Relaxed structures: Ag2Al2STeSe2

Biaxial strain was applied to Ag2Al2STeSe2 in the (001) plane. Positive strain is tensile. Indices refer to the conventional cell of the ordered crystal (C2). The atoms and the rest of the lattice relaxed, so that the only stress is the imposed one.

Ag2Al2STeSe2 (C2), relaxed in r2SCAN:
{"group": "C2", "cell": {"a": 12.397, "b": 6.007, "c": 6.06, "beta": 117.08}, "sites": [["Ag", "4c", 0.1249, 0.0002, 0.8487], ["Al", "4c", 0.1271, 0.4619, 0.3924], ["S", "2b", 0, 0.2689, 0.5], ["Se", "4c", 0.2485, 0.2166, 0.2851], ["Te", "2a", 0, 0.7009, 0]]}

Ag2Al2STeSe2 (C2), -1% biaxial strain in the (001) plane, relaxed in r2SCAN:
{"group": "C2", "cell": {"a": 12.274, "b": 5.947, "c": 6.123, "beta": 116.93}, "sites": [["Ag", "4c", 0.1267, 0.0052, 0.8565], ["Al", "4c", 0.1263, 0.4607, 0.3913], ["S", "2b", 0, 0.2635, 0.5], ["Se", "4c", 0.2492, 0.7166, 0.7118], ["Te", "2a", 0, 0.6985, 0]]}

Ag2Al2STeSe2 (C2), -1% biaxial strain in the (001) plane, relaxed in PBEsol:
{"group": "C2", "cell": {"a": 12.316, "b": 5.856, "c": 6.014, "beta": 116.56}, "sites": [["Ag", "4c", 0.1259, 0.0034, 0.8489], ["Al", "4c", 0.1266, 0.4614, 0.391], ["S", "2b", 0, 0.2595, 0.5], ["Se", "4c", 0.249, 0.2152, 0.2777], ["Te", "2a", 0, 0.7076, 0]]}

Ag2Al2STeSe2 (C2), -0.5% biaxial strain in the (001) plane, relaxed in r2SCAN:
{"group": "C2", "cell": {"a": 12.336, "b": 5.977, "c": 6.092, "beta": 117.01}, "sites": [["Ag", "4c", 0.1258, 0.0027, 0.8526], ["Al", "4c", 0.1267, 0.4613, 0.3919], ["S", "2b", 0, 0.2663, 0.5], ["Se", "4c", 0.2496, 0.2166, 0.2866], ["Te", "2a", 0, 0.6997, 0]]}

Ag2Al2STeSe2 (C2), -0.5% biaxial strain in the (001) plane, relaxed in PBEsol:
{"group": "C2", "cell": {"a": 12.378, "b": 5.885, "c": 5.983, "beta": 116.62}, "sites": [["Ag", "4c", 0.1252, 0.0015, 0.8466], ["Al", "4c", 0.127, 0.4616, 0.3916], ["S", "2b", 0, 0.2614, 0.5], ["Se", "4c", 0.2484, 0.2157, 0.2767], ["Te", "2a", 0, 0.7082, 0]]}

Ag2Al2STeSe2 (C2), +0.5% biaxial strain in the (001) plane, relaxed in r2SCAN:
{"group": "C2", "cell": {"a": 12.459, "b": 6.038, "c": 6.028, "beta": 117.16}, "sites": [["Ag", "4c", 0.1239, 0.9978, 0.8446], ["Al", "4c", 0.1275, 0.4624, 0.393], ["S", "2b", 0, 0.2715, 0.5], ["Se", "4c", 0.2475, 0.2166, 0.2837], ["Te", "2a", 0, 0.7021, 0]]}

Ag2Al2STeSe2 (C2), +0.5% biaxial strain in the (001) plane, relaxed in PBEsol:
{"group": "C2", "cell": {"a": 12.503, "b": 5.944, "c": 5.919, "beta": 116.76}, "sites": [["Ag", "4c", 0.1239, 0.9977, 0.842], ["Al", "4c", 0.1276, 0.4619, 0.393], ["S", "2b", 0, 0.265, 0.5], ["Se", "4c", 0.2472, 0.2167, 0.2748], ["Te", "2a", 0, 0.7095, 0]]}

Ag2Al2STeSe2 (C2), +1% biaxial strain in the (001) plane, relaxed in r2SCAN:
{"group": "C2", "cell": {"a": 12.52, "b": 6.068, "c": 5.996, "beta": 117.25}, "sites": [["Ag", "4c", 0.1229, 0.9953, 0.8402], ["Al", "4c", 0.1279, 0.463, 0.3936], ["S", "2b", 0, 0.2741, 0.5], ["Se", "4c", 0.2464, 0.2166, 0.282], ["Te", "2a", 0, 0.7033, 0]]}

Ag2Al2STeSe2 (C2), +1% biaxial strain in the (001) plane, relaxed in PBEsol:
{"group": "C2", "cell": {"a": 12.564, "b": 5.974, "c": 5.887, "beta": 116.83}, "sites": [["Ag", "4c", 0.1231, 0.9957, 0.8394], ["Al", "4c", 0.1279, 0.4622, 0.3936], ["S", "2b", 0, 0.2668, 0.5], ["Se", "4c", 0.2466, 0.2172, 0.2738], ["Te", "2a", 0, 0.7101, 0]]}

Ag2Al2STeSe2 (C2), +1% biaxial strain in the (001) plane, other dimensions held, relaxed in r2SCAN:
{"group": "C2", "cell": {"a": 12.521, "b": 6.068, "c": 6.072, "beta": 117.32}, "sites": [["Ag", "4c", 0.1237, 0.9973, 0.8461], ["Al", "4c", 0.1274, 0.4623, 0.3934], ["S", "2b", 0, 0.2719, 0.5], ["Se", "4c", 0.2477, 0.2175, 0.2851], ["Te", "2a", 0, 0.7009, 0]]}

Ag2Al2STeSe2 (C2), +1% biaxial strain in the (001) plane, other dimensions held, relaxed in PBEsol:
{"group": "C2", "cell": {"a": 12.565, "b": 5.974, "c": 5.963, "beta": 116.92}, "sites": [["Ag", "4c", 0.1237, 0.9974, 0.844], ["Al", "4c", 0.1274, 0.4617, 0.3935], ["S", "2b", 0, 0.2647, 0.5], ["Se", "4c", 0.2476, 0.2179, 0.2762], ["Te", "2a", 0, 0.7083, 0]]}
